Relaxed structures from a DFT study of Pd on Al's site paired with one Al vacancy in PdAl (P213)

They can include metastable forms and reference structures, such as a clean host or a free molecule. Learned potentials proposed many of the starting structures, and made any amorphous part.

A periodic cell (Al62Pd65), relaxed in r2SCAN:
127
Lattice="9.731 9.731 0 9.731 0 9.731 9.731 -9.731 0" pbc="T T T"
Pd 10.447 -9.011 0.714
Al 11.405 -6.544 0.744
Pd 10.464 -4.151 0.728
Pd 15.347 -4.151 0.726
Pd 5.592 -4.142 0.731
Pd 5.6 0.721 0.702
Pd 10.448 0.717 0.72
Pd 15.316 0.708 0.723
Al 11.408 3.19 0.746
Pd 10.459 5.581 0.71
Al 11.405 8.047 0.741
Al 6.548 -1.66 0.765
Al 11.414 -1.69 0.777
Al 16.27 -1.701 0.771
Al 16.267 3.184 0.757
Pd 13.887 -6.608 1.523
Al 3.198 0.748 1.647
Pd 8.99 -6.599 1.702
Al 8.064 -4.112 1.683
Pd 4.141 -1.724 1.709
Pd 9.003 -1.697 1.727
Pd 13.88 -1.732 1.739
Pd 18.743 -1.721 1.71
Al 12.92 0.748 1.676
Al 17.774 0.734 1.679
Al 8.017 0.806 1.662
Pd 9.035 3.135 1.679
Pd 13.875 3.148 1.709
Al 8.06 5.606 1.653
Al 12.921 5.619 1.67
Al 12.968 -4.186 1.762
Pd 11.314 -5.604 3.131
Pd 16.402 -5.63 3.061
Pd 21.167 -0.739 3.134
Al 15.314 -3.308 3.235
Al 10.478 -3.175 3.187
Pd 16.297 -0.753 3.155
Pd 6.555 -0.687 3.151
Pd 11.427 -0.698 3.151
Al 20.197 1.649 3.189
Al 10.466 1.686 3.184
Al 15.346 1.663 3.189
Al 5.558 1.758 3.182
Pd 11.448 4.147 3.15
Pd 16.299 4.143 3.153
Al 10.487 6.534 3.183
Al 15.353 6.551 3.194
Pd 12.855 -8.131 4.122
Pd 13.885 -5.607 4.067
Pd 17.751 -3.153 4.135
Al 18.708 -0.762 4.11
Al 8.952 -0.744 4.112
Al 13.839 -0.739 4.116
Pd 7.991 1.723 4.141
Pd 12.873 1.717 4.137
Pd 17.736 1.703 4.143
Al 8.981 4.103 4.089
Al 13.839 4.11 4.106
Al 18.675 4.102 4.115
Pd 12.879 6.573 4.149
Al 13.839 8.952 4.11
Pd 8.012 -3.154 4.151
Pd 12.844 -3.066 4.161
Pd 15.303 -9.003 5.578
Al 16.186 -6.485 5.551
Pd 10.448 -4.146 5.58
Pd 20.179 -4.146 5.584
Al 11.394 -1.661 5.639
Al 16.29 -1.652 5.633
Al 21.135 -1.673 5.627
Pd 10.433 0.728 5.579
Pd 15.314 0.729 5.593
Pd 20.173 0.724 5.595
Al 11.395 3.189 5.62
Al 16.281 3.191 5.636
Al 21.208 3.21 5.567
Pd 15.314 5.589 5.585
Al 16.27 8.062 5.625
Pd 15.395 -4.05 5.696
Al 12.957 -4.144 6.471
Al 8.035 0.764 6.538
Al 12.911 0.763 6.529
Al 12.917 5.624 6.548
Pd 13.883 -6.608 6.641
Pd 18.711 -6.574 6.563
Al 17.809 -4.092 6.566
Pd 9.002 -1.711 6.583
Pd 13.873 -1.693 6.596
Pd 18.75 -1.695 6.602
Pd 23.608 -1.719 6.59
Al 22.646 0.743 6.552
Al 17.782 0.777 6.557
Pd 13.881 3.156 6.567
Pd 18.767 3.16 6.566
Al 17.783 5.619 6.555
Pd 16.319 -5.588 8.027
Pd 21.177 -5.587 8.012
Pd 11.441 -0.709 8.021
Pd 16.317 -0.701 8.029
Pd 21.175 -0.716 8.038
Pd 26.038 -0.727 8.027
Al 10.468 1.682 8.039
Pd 16.332 4.13 8.022
Pd 21.186 4.154 8
Al 20.23 6.543 8.043
Al 15.369 -3.161 8.091
Al 20.23 -3.187 8.062
Al 15.37 1.706 8.085
Al 20.221 1.69 8.057
Al 25.095 1.67 8.058
Al 15.36 6.528 8.066
Al 13.87 4.116 8.941
Pd 17.748 -8.021 9.014
Al 18.71 -5.621 8.976
Pd 12.891 -3.154 8.994
Pd 22.624 -3.177 9.048
Pd 17.765 -3.145 9.032
Al 23.569 -0.773 8.991
Al 13.844 -0.739 8.978
Al 18.698 -0.74 8.992
Pd 12.871 1.708 8.978
Pd 17.747 1.733 9.019
Pd 22.616 1.705 9.02
Al 18.7 4.092 8.979
Al 23.573 4.116 8.981
Pd 17.758 6.573 9.009
Al 18.704 8.974 8.974

A periodic cell (Al62Pd65), relaxed in r2SCAN:
127
Lattice="9.731 9.731 0 9.731 0 9.731 9.731 -9.731 0" pbc="T T T"
Pd 10.45 -9.035 0.732
Al 11.378 -6.581 0.733
Pd 10.451 -4.154 0.723
Pd 15.313 -4.152 0.724
Pd 5.59 -4.143 0.727
Pd 10.449 0.718 0.716
Pd 15.313 0.71 0.725
Al 11.407 3.19 0.739
Pd 10.458 5.586 0.702
Al 6.524 -1.657 0.774
Al 11.409 -1.692 0.77
Al 16.27 -1.689 0.77
Pd 5.569 0.734 0.769
Al 6.52 3.172 0.754
Al 16.262 3.186 0.755
Al 11.43 8.068 0.759
Pd 13.796 -6.63 1.577
Pd 8.981 -6.6 1.697
Al 8.056 -4.105 1.678
Pd 4.124 -1.719 1.731
Pd 9.001 -1.693 1.721
Pd 13.878 -1.738 1.731
Pd 18.746 -1.714 1.705
Al 12.92 0.745 1.677
Al 17.78 0.737 1.674
Al 8.03 0.777 1.677
Pd 13.87 3.147 1.708
Pd 9.019 3.15 1.696
Al 8.068 5.637 1.66
Al 12.919 5.629 1.671
Al 12.939 -4.186 1.757
Pd 11.315 -5.627 3.111
Pd 16.403 -5.567 3.11
Pd 11.434 -0.706 3.15
Pd 21.169 -0.747 3.13
Pd 11.443 4.14 3.142
Pd 16.295 4.151 3.149
Al 15.317 -3.257 3.242
Al 10.478 -3.182 3.179
Pd 6.55 -0.682 3.162
Pd 16.297 -0.735 3.157
Al 20.202 1.625 3.16
Al 10.472 1.679 3.188
Al 15.346 1.673 3.194
Al 5.538 1.765 3.197
Al 10.498 6.538 3.175
Al 15.351 6.561 3.188
Pd 12.833 -8.163 4.079
Pd 13.864 -5.631 4.111
Pd 8.014 -3.142 4.142
Pd 17.77 -3.13 4.141
Al 8.956 -0.738 4.111
Al 13.842 -0.743 4.12
Al 18.712 -0.75 4.101
Pd 7.99 1.731 4.149
Pd 12.876 1.711 4.142
Pd 17.738 1.71 4.144
Al 8.994 4.11 4.113
Al 13.837 4.109 4.103
Al 18.676 4.11 4.107
Pd 12.885 6.568 4.148
Al 13.828 8.961 4.088
Pd 12.848 -3.076 4.156
Al 21.238 3.202 5.534
Pd 15.301 -8.999 5.579
Al 16.2 -6.487 5.577
Pd 10.461 -4.152 5.567
Pd 20.197 -4.136 5.579
Al 11.403 -1.667 5.636
Al 21.147 -1.666 5.613
Al 16.293 -1.644 5.639
Pd 10.445 0.724 5.583
Pd 15.315 0.734 5.601
Pd 20.183 0.723 5.579
Al 11.401 3.19 5.617
Al 16.285 3.196 5.628
Pd 15.318 5.592 5.582
Al 16.275 8.063 5.625
Pd 15.41 -4.047 5.677
Al 12.973 -4.142 6.471
Al 22.642 0.748 6.521
Al 8.042 0.766 6.535
Al 12.917 0.761 6.546
Pd 18.784 3.157 6.548
Al 17.793 5.625 6.539
Pd 18.727 -6.579 6.572
Al 17.818 -4.092 6.56
Pd 9.013 -1.705 6.58
Pd 13.876 -1.692 6.604
Pd 18.765 -1.696 6.583
Pd 23.611 -1.714 6.582
Al 17.789 0.772 6.551
Pd 13.885 3.155 6.561
Al 12.927 5.621 6.552
Pd 13.89 -6.615 6.659
Pd 16.32 -5.582 8.026
Pd 21.17 -5.589 8.011
Pd 11.441 -0.721 8.025
Pd 16.311 -0.695 8.04
Pd 21.189 -0.726 8.028
Pd 26.046 -0.723 8.029
Al 20.239 1.677 8.037
Pd 16.314 4.146 8.02
Pd 21.196 4.144 7.985
Al 20.234 6.536 8.035
Al 15.364 -3.16 8.084
Al 20.225 -3.185 8.064
Al 10.474 1.669 8.056
Al 15.337 1.676 8.093
Al 25.098 1.668 8.064
Al 15.357 6.54 8.057
Al 18.723 4.114 8.949
Pd 17.745 -8.02 9.01
Al 18.704 -5.617 8.975
Pd 12.891 -3.154 8.998
Pd 22.621 -3.185 9.048
Pd 17.755 -3.134 9.03
Al 23.574 -0.781 8.99
Al 13.825 -0.727 9.02
Al 18.711 -0.749 8.976
Pd 12.862 1.678 8.984
Pd 17.769 1.732 9.002
Pd 22.615 1.697 9.018
Al 13.832 4.086 8.954
Al 23.573 4.113 8.988
Pd 17.76 6.585 9.005
Al 18.717 8.979 8.978

A periodic cell (Al62Pd65), relaxed in r2SCAN:
127
Lattice="9.731 9.731 0 9.731 0 9.731 9.731 -9.731 0" pbc="T T T"
Pd 10.444 -9.016 0.708
Al 11.408 -6.54 0.72
Pd 15.322 -4.15 0.725
Pd 5.587 -4.141 0.728
Pd 10.454 -4.148 0.73
Pd 5.591 0.732 0.718
Pd 10.458 0.712 0.714
Pd 15.315 0.711 0.72
Al 6.566 3.207 0.723
Pd 10.464 5.58 0.71
Al 11.408 8.044 0.738
Al 6.546 -1.665 0.764
Al 11.419 -1.705 0.769
Al 16.264 -1.694 0.761
Al 11.421 3.188 0.751
Al 16.269 3.185 0.759
Pd 13.886 -6.58 1.479
Al 3.189 0.758 1.645
Pd 8.991 -6.596 1.7
Al 8.054 -4.112 1.681
Pd 4.142 -1.718 1.706
Pd 9.006 -1.703 1.718
Pd 13.879 -1.738 1.736
Pd 18.743 -1.718 1.706
Al 12.925 0.744 1.676
Al 17.773 0.741 1.679
Al 8.047 0.773 1.675
Pd 9.039 3.149 1.697
Pd 13.878 3.148 1.713
Al 8.073 5.636 1.655
Al 12.921 5.619 1.677
Al 12.957 -4.191 1.751
Pd 11.317 -5.619 3.118
Pd 16.422 -5.576 3.097
Pd 11.432 -0.708 3.146
Pd 16.295 -0.746 3.148
Pd 21.167 -0.742 3.129
Al 15.302 -3.283 3.239
Al 10.474 -3.183 3.186
Pd 6.548 -0.675 3.15
Al 20.191 1.648 3.181
Al 10.474 1.678 3.192
Al 15.348 1.667 3.19
Al 5.527 1.798 3.177
Pd 11.453 4.14 3.16
Pd 16.294 4.148 3.155
Al 10.493 6.534 3.19
Al 15.35 6.554 3.197
Pd 12.841 -8.148 4.125
Pd 13.872 -5.627 4.067
Pd 8.008 -3.148 4.149
Pd 17.754 -3.147 4.138
Al 18.703 -0.76 4.108
Al 8.948 -0.742 4.105
Al 13.84 -0.739 4.118
Pd 7.984 1.732 4.139
Pd 12.871 1.711 4.136
Pd 17.733 1.713 4.149
Al 9.004 4.106 4.116
Al 13.84 4.105 4.124
Al 18.674 4.109 4.108
Al 13.839 8.946 4.107
Pd 12.839 -3.069 4.161
Pd 12.883 6.565 4.162
Pd 15.299 -8.992 5.569
Al 16.188 -6.484 5.569
Pd 10.447 -4.149 5.58
Pd 20.196 -4.149 5.601
Al 11.391 -1.664 5.631
Al 21.139 -1.679 5.62
Al 16.294 -1.65 5.638
Pd 10.435 0.724 5.581
Pd 15.314 0.735 5.598
Pd 20.181 0.714 5.584
Al 16.271 3.198 5.647
Al 21.221 3.214 5.557
Pd 15.316 5.59 5.599
Al 16.264 8.066 5.618
Pd 15.399 -4.054 5.68
Al 11.412 3.192 5.654
Al 12.965 -4.145 6.467
Al 8.034 0.761 6.53
Al 12.917 0.784 6.538
Al 17.79 0.764 6.544
Al 17.775 5.618 6.548
Pd 13.882 -6.614 6.649
Pd 18.71 -6.585 6.565
Al 17.809 -4.098 6.56
Pd 9 -1.713 6.577
Pd 13.87 -1.691 6.592
Pd 18.76 -1.709 6.595
Pd 23.6 -1.722 6.592
Al 22.646 0.742 6.551
Pd 13.874 3.181 6.578
Pd 18.78 3.155 6.553
Al 12.937 5.6 6.595
Pd 16.318 -5.587 8.03
Pd 21.175 -5.592 8.049
Pd 11.434 -0.723 8.009
Pd 16.315 -0.69 8.029
Pd 21.183 -0.727 8.031
Pd 26.037 -0.727 8.018
Al 10.489 1.686 8.043
Al 20.237 1.68 8.04
Pd 21.192 4.148 7.998
Pd 16.307 4.168 8.041
Al 20.229 6.537 8.041
Al 15.367 -3.161 8.08
Al 20.245 -3.197 8.072
Al 15.325 1.725 8.081
Al 25.101 1.668 8.059
Al 15.332 6.52 8.081
Pd 17.754 -8.019 9.009
Al 18.715 -5.622 8.974
Pd 12.888 -3.161 8.993
Pd 17.759 -3.146 9.026
Al 18.709 -0.753 8.98
Al 23.572 -0.795 8.997
Al 13.841 -0.746 8.973
Pd 12.878 1.684 8.977
Pd 17.765 1.724 8.993
Pd 22.618 1.698 9.021
Al 18.716 4.115 8.951
Al 23.576 4.111 8.986
Pd 17.756 6.583 9.001
Al 18.703 8.977 8.966
Pd 22.641 -3.193 9.074

A periodic cell (Al62Pd65), relaxed in r2SCAN:
127
Lattice="9.731 9.731 0 9.731 0 9.731 9.731 -9.731 0" pbc="T T T"
Pd 10.439 -9.015 0.705
Al 11.375 -6.544 0.734
Pd 15.326 -4.165 0.735
Pd 5.585 -4.146 0.734
Pd 10.447 -4.14 0.726
Pd 5.584 0.726 0.721
Pd 10.445 0.725 0.721
Pd 15.312 0.703 0.724
Pd 10.459 5.587 0.712
Al 11.405 8.045 0.735
Al 6.541 -1.666 0.764
Al 11.412 -1.683 0.775
Al 16.27 -1.696 0.766
Al 6.564 3.185 0.777
Al 11.408 3.198 0.761
Al 16.266 3.181 0.76
Pd 13.842 -6.619 1.583
Al 3.181 0.732 1.646
Pd 8.985 -6.596 1.703
Al 8.054 -4.104 1.681
Pd 4.139 -1.727 1.707
Pd 8.999 -1.686 1.726
Pd 13.885 -1.744 1.732
Pd 18.743 -1.717 1.715
Al 12.919 0.744 1.679
Al 17.772 0.736 1.679
Al 8.046 0.806 1.693
Pd 13.88 3.144 1.709
Pd 9.028 3.181 1.695
Al 8.089 5.62 1.699
Al 12.91 5.612 1.672
Al 12.939 -4.173 1.758
Pd 11.318 -5.607 3.119
Pd 16.445 -5.581 3.144
Pd 21.165 -0.747 3.13
Al 15.32 -3.293 3.247
Al 10.474 -3.171 3.183
Pd 6.555 -0.696 3.151
Pd 11.424 -0.689 3.151
Pd 16.295 -0.743 3.155
Al 10.453 1.724 3.202
Al 15.348 1.667 3.188
Al 20.208 1.652 3.179
Al 5.584 1.773 3.217
Pd 16.3 4.144 3.155
Pd 11.444 4.164 3.161
Al 10.469 6.51 3.202
Al 15.353 6.546 3.196
Pd 12.865 -8.138 4.118
Pd 13.875 -5.604 4.107
Pd 8.016 -3.147 4.149
Al 18.711 -0.763 4.111
Al 8.953 -0.729 4.11
Al 13.835 -0.739 4.109
Pd 8.022 1.728 4.149
Pd 12.871 1.72 4.136
Pd 17.743 1.706 4.142
Al 13.829 4.11 4.107
Al 18.68 4.108 4.112
Pd 12.879 6.568 4.144
Al 13.843 8.95 4.105
Pd 12.839 -3.067 4.157
Pd 17.776 -3.137 4.163
Pd 15.309 -9.006 5.583
Al 16.232 -6.495 5.576
Pd 10.455 -4.145 5.574
Pd 20.181 -4.149 5.578
Al 11.398 -1.66 5.633
Al 16.298 -1.659 5.633
Al 21.13 -1.682 5.612
Pd 10.442 0.735 5.58
Pd 15.323 0.723 5.586
Pd 20.192 0.723 5.581
Al 11.374 3.212 5.591
Al 16.281 3.188 5.63
Al 21.229 3.213 5.556
Pd 15.319 5.582 5.591
Al 16.268 8.057 5.624
Pd 15.431 -4.061 5.688
Al 12.975 -4.153 6.462
Al 17.835 -4.112 6.548
Al 8.045 0.784 6.533
Al 12.916 0.757 6.527
Al 17.798 0.765 6.541
Al 12.915 5.613 6.538
Al 17.79 5.623 6.548
Pd 18.74 -6.554 6.565
Pd 9.004 -1.707 6.575
Pd 13.879 -1.706 6.585
Pd 18.756 -1.701 6.59
Pd 23.598 -1.73 6.58
Al 22.649 0.746 6.555
Pd 13.874 3.147 6.567
Pd 18.776 3.158 6.559
Pd 13.902 -6.616 6.658
Pd 16.328 -5.593 8.033
Pd 21.168 -5.589 8.006
Pd 11.435 -0.712 8.012
Pd 16.32 -0.707 8.025
Pd 21.179 -0.733 8.022
Pd 26.044 -0.725 8.018
Al 10.462 1.684 8.028
Al 20.236 1.679 8.042
Pd 16.317 4.142 8.027
Pd 21.192 4.15 7.992
Al 20.227 6.54 8.038
Al 15.365 -3.17 8.087
Al 20.22 -3.194 8.055
Al 15.348 1.677 8.057
Al 25.097 1.664 8.068
Al 15.356 6.542 8.064
Pd 17.748 -8.026 9.02
Al 18.709 -5.62 8.969
Pd 12.883 -3.164 8.991
Pd 22.609 -3.179 9.037
Pd 17.758 -3.141 9.028
Al 13.838 -0.755 8.971
Al 23.569 -0.779 8.986
Al 18.708 -0.746 8.985
Pd 12.858 1.704 8.978
Pd 17.756 1.72 8.995
Pd 22.61 1.704 9.029
Al 13.841 4.107 8.951
Al 18.724 4.109 8.963
Al 23.573 4.111 8.986
Pd 17.754 6.573 9.018
Al 18.701 8.967 8.97

A periodic cell (Al62Pd65), relaxed in r2SCAN:
127
Lattice="9.731 9.731 0 9.731 0 9.731 9.731 -9.731 0" pbc="T T T"
Pd 10.435 -9.018 0.714
Al 11.376 -6.55 0.74
Pd 15.313 -4.156 0.733
Pd 5.578 -4.142 0.733
Pd 10.443 -4.146 0.722
Pd 5.581 0.725 0.726
Pd 10.441 0.724 0.723
Pd 15.312 0.713 0.712
Al 11.416 3.195 0.738
Pd 10.449 5.582 0.714
Al 11.404 8.043 0.741
Al 6.538 -1.67 0.765
Al 11.405 -1.684 0.776
Al 16.266 -1.688 0.769
Al 6.554 3.181 0.764
Al 16.259 3.183 0.75
Pd 13.853 -6.613 1.589
Pd 8.974 -6.598 1.701
Al 8.054 -4.107 1.681
Pd 4.141 -1.716 1.713
Pd 8.994 -1.689 1.732
Pd 13.879 -1.735 1.732
Pd 18.741 -1.718 1.718
Al 3.182 0.74 1.65
Al 12.921 0.749 1.674
Al 17.767 0.733 1.677
Al 8.032 0.785 1.69
Pd 9.03 3.155 1.702
Pd 13.875 3.15 1.7
Al 8.059 5.627 1.685
Al 12.915 5.62 1.664
Al 12.932 -4.17 1.756
Pd 11.302 -5.603 3.119
Pd 16.409 -5.594 3.133
Pd 21.169 -0.735 3.139
Pd 11.446 4.147 3.145
Al 10.466 -3.173 3.182
Pd 6.553 -0.685 3.156
Pd 11.422 -0.69 3.154
Pd 16.296 -0.748 3.163
Al 10.472 1.691 3.198
Al 15.347 1.667 3.183
Al 20.197 1.655 3.182
Pd 16.299 4.144 3.151
Al 10.494 6.536 3.187
Al 15.355 6.552 3.194
Al 15.307 -3.283 3.251
Al 5.578 1.802 3.264
Pd 12.864 -8.119 4.126
Pd 13.852 -5.558 4.09
Pd 17.765 -3.154 4.149
Pd 8.012 -3.147 4.15
Al 18.708 -0.758 4.114
Al 8.944 -0.733 4.121
Al 13.836 -0.731 4.109
Pd 12.881 1.72 4.138
Pd 17.736 1.706 4.144
Al 8.979 4.09 4.132
Al 13.84 4.113 4.102
Al 18.675 4.109 4.115
Pd 12.888 6.576 4.148
Al 13.846 8.966 4.111
Pd 12.832 -3.052 4.157
Pd 7.995 1.732 4.155
Pd 15.323 -9.009 5.576
Pd 10.457 -4.143 5.577
Pd 20.195 -4.147 5.592
Al 11.394 -1.66 5.643
Al 16.291 -1.675 5.641
Al 21.139 -1.672 5.621
Pd 10.438 0.727 5.586
Pd 15.321 0.723 5.588
Pd 20.188 0.726 5.584
Al 11.399 3.188 5.619
Al 16.279 3.19 5.627
Al 21.214 3.218 5.554
Pd 15.321 5.589 5.59
Al 16.272 8.069 5.623
Pd 15.46 -4.09 5.684
Al 12.995 -4.158 6.45
Al 8.025 0.787 6.525
Al 12.914 0.761 6.531
Al 17.793 0.76 6.545
Al 22.658 0.751 6.545
Al 17.792 5.624 6.549
Pd 13.903 -6.618 6.591
Pd 18.737 -6.589 6.563
Al 17.818 -4.126 6.568
Pd 9.002 -1.706 6.586
Pd 13.875 -1.698 6.592
Pd 18.756 -1.71 6.589
Pd 23.604 -1.717 6.587
Pd 13.879 3.152 6.568
Pd 18.767 3.155 6.561
Al 12.926 5.624 6.551
Pd 16.324 -5.616 8.038
Pd 21.177 -5.584 8.015
Pd 11.435 -0.71 8.021
Pd 16.316 -0.719 8.024
Pd 21.185 -0.72 8.029
Pd 26.035 -0.72 8.019
Al 10.463 1.681 8.044
Al 20.229 1.68 8.046
Al 25.106 1.688 8.029
Pd 16.312 4.143 8.022
Pd 21.189 4.155 7.986
Al 20.225 6.542 8.044
Al 15.37 -3.192 8.074
Al 20.229 -3.184 8.064
Al 15.349 1.672 8.059
Al 15.353 6.542 8.064
Al 23.586 4.104 8.947
Pd 17.746 -8.024 9.009
Al 18.705 -5.626 8.967
Pd 12.886 -3.164 8.986
Pd 22.617 -3.169 9.045
Pd 17.758 -3.144 9.025
Al 13.84 -0.758 8.979
Al 18.711 -0.751 8.98
Al 23.57 -0.772 8.991
Pd 12.863 1.702 8.983
Pd 17.756 1.718 9.004
Pd 22.621 1.71 9.01
Al 13.84 4.111 8.952
Al 18.719 4.106 8.958
Pd 17.748 6.571 9.018
Al 18.695 8.967 8.977

A periodic cell (Al62Pd65), relaxed in r2SCAN:
127
Lattice="9.731 9.731 0 9.731 0 9.731 9.731 -9.731 0" pbc="T T T"
Pd 10.442 -9.015 0.704
Al 11.383 -6.543 0.741
Pd 15.322 -4.156 0.732
Pd 5.586 -4.143 0.734
Pd 10.443 -4.141 0.719
Pd 5.588 0.724 0.716
Pd 10.444 0.714 0.709
Pd 15.317 0.712 0.718
Al 6.556 3.181 0.745
Al 11.412 3.188 0.747
Pd 10.458 5.586 0.715
Al 11.416 8.047 0.738
Al 6.551 -1.672 0.755
Al 11.412 -1.687 0.77
Al 16.271 -1.691 0.765
Al 16.273 3.188 0.759
Pd 13.859 -6.605 1.6
Al 3.186 0.741 1.648
Pd 8.993 -6.596 1.703
Al 8.053 -4.112 1.668
Pd 4.151 -1.721 1.703
Pd 9.004 -1.696 1.724
Pd 13.887 -1.74 1.733
Pd 18.756 -1.709 1.7
Al 17.778 0.735 1.683
Al 8.044 0.776 1.676
Al 12.923 0.751 1.679
Pd 9.031 3.156 1.707
Pd 13.884 3.152 1.71
Al 8.074 5.637 1.673
Al 12.916 5.622 1.673
Al 12.942 -4.17 1.755
Pd 11.332 -5.608 3.129
Pd 16.408 -5.583 3.118
Pd 11.432 -0.698 3.147
Pd 21.167 -0.741 3.134
Al 10.472 -3.181 3.178
Pd 6.563 -0.695 3.152
Pd 16.3 -0.747 3.156
Al 20.205 1.649 3.176
Al 10.48 1.684 3.186
Al 15.348 1.667 3.192
Al 5.566 1.753 3.211
Pd 11.442 4.147 3.151
Pd 16.305 4.143 3.157
Al 10.483 6.531 3.21
Al 15.358 6.547 3.194
Al 15.306 -3.283 3.27
Pd 12.862 -8.124 4.122
Pd 13.88 -5.565 4.141
Pd 17.762 -3.163 4.127
Pd 8.019 -3.15 4.145
Al 18.705 -0.781 4.119
Al 8.958 -0.741 4.11
Al 13.842 -0.731 4.109
Pd 12.874 1.723 4.148
Pd 17.745 1.699 4.148
Al 8.983 4.13 4.147
Al 13.84 4.111 4.108
Al 18.686 4.103 4.113
Pd 12.89 6.578 4.144
Al 13.839 8.958 4.104
Pd 12.827 -3.05 4.151
Pd 8.006 1.727 4.152
Pd 15.306 -9.01 5.586
Al 16.219 -6.498 5.601
Pd 10.466 -4.142 5.575
Pd 20.183 -4.139 5.616
Al 11.4 -1.657 5.64
Al 16.313 -1.663 5.638
Al 21.105 -1.687 5.624
Pd 10.442 0.724 5.581
Pd 15.321 0.723 5.59
Pd 20.189 0.728 5.576
Al 11.38 3.199 5.626
Al 16.281 3.187 5.626
Al 21.225 3.217 5.564
Pd 15.318 5.585 5.591
Al 16.267 8.055 5.621
Pd 15.504 -4.066 5.739
Al 13.023 -4.16 6.446
Al 22.64 0.738 6.548
Al 8.041 0.775 6.543
Al 12.918 0.763 6.535
Al 17.798 0.756 6.544
Al 12.908 5.625 6.548
Al 17.795 5.622 6.542
Pd 18.692 -6.565 6.587
Pd 9.005 -1.709 6.576
Pd 13.885 -1.708 6.58
Pd 18.714 -1.713 6.582
Pd 23.595 -1.722 6.58
Pd 13.874 3.159 6.571
Pd 18.776 3.158 6.56
Pd 13.899 -6.628 6.662
Pd 16.322 -5.59 8.037
Pd 21.158 -5.585 8.014
Al 20.186 -3.2 8.04
Pd 11.436 -0.707 8.017
Pd 16.314 -0.706 8.029
Pd 21.175 -0.735 8.025
Pd 26.038 -0.731 8.019
Al 10.461 1.694 8.034
Al 20.241 1.682 8.042
Pd 16.316 4.147 8.016
Pd 21.2 4.158 7.99
Al 20.23 6.541 8.042
Al 15.377 -3.175 8.086
Al 15.35 1.682 8.055
Al 25.11 1.666 8.066
Al 15.347 6.54 8.062
Pd 17.755 -8.022 9.02
Al 18.687 -5.6 8.956
Pd 12.889 -3.159 8.987
Pd 17.734 -3.167 9.017
Pd 22.606 -3.174 9.04
Al 18.703 -0.771 8.97
Al 23.568 -0.78 8.991
Al 13.838 -0.749 8.97
Pd 12.862 1.712 8.986
Pd 17.766 1.723 8.998
Pd 22.622 1.706 9.025
Al 13.837 4.115 8.954
Al 18.728 4.11 8.958
Al 23.579 4.116 8.985
Pd 17.753 6.575 9.006
Al 18.699 8.971 8.966

A periodic cell (Al62Pd65), relaxed in r2SCAN:
127
Lattice="9.731 9.731 0 9.731 0 9.731 9.731 -9.731 0" pbc="T T T"
Pd 10.449 -9.029 0.713
Al 11.38 -6.551 0.741
Pd 10.448 -4.152 0.724
Pd 5.595 -4.146 0.725
Pd 15.321 -4.144 0.719
Pd 5.586 0.727 0.721
Pd 10.447 0.716 0.723
Pd 15.312 0.738 0.726
Al 6.554 3.191 0.743
Al 11.424 3.183 0.744
Al 16.25 3.163 0.72
Pd 10.461 5.577 0.708
Al 11.407 8.037 0.74
Al 6.545 -1.667 0.767
Al 11.413 -1.691 0.776
Al 16.265 -1.659 0.752
Pd 13.852 -6.608 1.581
Al 3.184 0.742 1.65
Al 17.759 0.741 1.643
Pd 8.98 -6.601 1.696
Al 8.057 -4.111 1.682
Pd 4.146 -1.716 1.713
Pd 9.006 -1.7 1.727
Pd 13.883 -1.734 1.728
Pd 18.746 -1.712 1.707
Al 8.042 0.773 1.681
Al 12.928 0.75 1.669
Pd 9.034 3.149 1.695
Pd 13.875 3.148 1.71
Al 8.072 5.64 1.669
Al 12.924 5.62 1.672
Al 12.943 -4.174 1.762
Pd 11.327 -5.617 3.126
Pd 16.404 -5.571 3.109
Pd 21.169 -0.749 3.137
Pd 11.451 4.139 3.146
Pd 16.301 4.142 3.14
Al 15.312 -3.266 3.236
Al 10.479 -3.182 3.188
Pd 6.558 -0.689 3.155
Pd 11.436 -0.702 3.151
Pd 16.308 -0.746 3.163
Al 20.194 1.645 3.177
Al 10.478 1.68 3.196
Al 15.35 1.665 3.178
Al 5.551 1.769 3.221
Al 10.492 6.53 3.186
Al 15.356 6.546 3.193
Pd 12.844 -8.158 4.123
Pd 13.864 -5.631 4.141
Pd 17.763 -3.145 4.15
Al 18.712 -0.759 4.109
Al 8.955 -0.74 4.114
Al 13.843 -0.745 4.114
Pd 12.881 1.712 4.143
Pd 17.737 1.705 4.132
Al 8.995 4.109 4.108
Al 13.844 4.109 4.108
Al 18.68 4.109 4.107
Al 13.848 8.95 4.121
Pd 8.012 -3.144 4.152
Pd 12.847 -3.075 4.168
Pd 7.987 1.726 4.152
Pd 12.887 6.57 4.152
Pd 15.285 -8.984 5.588
Al 16.182 -6.501 5.595
Pd 10.468 -4.16 5.58
Pd 20.189 -4.148 5.592
Al 11.394 -1.663 5.636
Al 21.138 -1.677 5.624
Al 16.293 -1.647 5.639
Pd 10.424 0.725 5.589
Pd 15.317 0.73 5.589
Pd 20.188 0.717 5.585
Al 11.398 3.184 5.618
Al 16.283 3.193 5.618
Al 21.248 3.203 5.572
Pd 15.318 5.59 5.591
Al 16.267 8.078 5.632
Pd 15.416 -4.048 5.68
Al 12.99 -4.175 6.469
Al 12.908 0.756 6.533
Al 17.794 0.766 6.539
Al 17.794 5.623 6.541
Pd 18.712 -6.574 6.566
Al 17.811 -4.105 6.571
Pd 9 -1.704 6.582
Pd 13.871 -1.701 6.593
Pd 18.754 -1.705 6.593
Pd 23.603 -1.708 6.586
Al 7.993 0.784 6.56
Al 22.662 0.755 6.576
Pd 13.878 3.151 6.569
Pd 18.777 3.155 6.555
Al 12.921 5.625 6.553
Pd 13.903 -6.648 6.701
Pd 16.305 -5.587 8.011
Pd 21.167 -5.592 8.01
Pd 11.428 -0.713 8.021
Pd 16.318 -0.703 8.031
Pd 21.185 -0.725 8.039
Pd 26.004 -0.718 8.022
Al 10.452 1.675 8.046
Al 20.246 1.682 8.042
Pd 16.314 4.147 8.011
Pd 21.195 4.15 8.003
Al 20.225 6.542 8.042
Al 15.366 -3.176 8.083
Al 20.231 -3.189 8.065
Al 15.351 1.68 8.057
Al 15.357 6.555 8.06
Al 13.838 4.118 8.948
Pd 17.739 -8.019 8.981
Al 18.69 -5.628 8.973
Pd 12.887 -3.166 8.993
Pd 22.623 -3.162 9.044
Pd 17.766 -3.136 9.031
Al 13.835 -0.753 8.977
Al 18.71 -0.748 8.982
Al 23.59 -0.74 8.984
Pd 12.863 1.704 8.982
Pd 17.764 1.722 9.001
Pd 22.617 1.715 9.014
Al 18.722 4.108 8.953
Al 23.594 4.088 8.985
Pd 17.757 6.573 9.011
Al 18.665 8.988 8.965
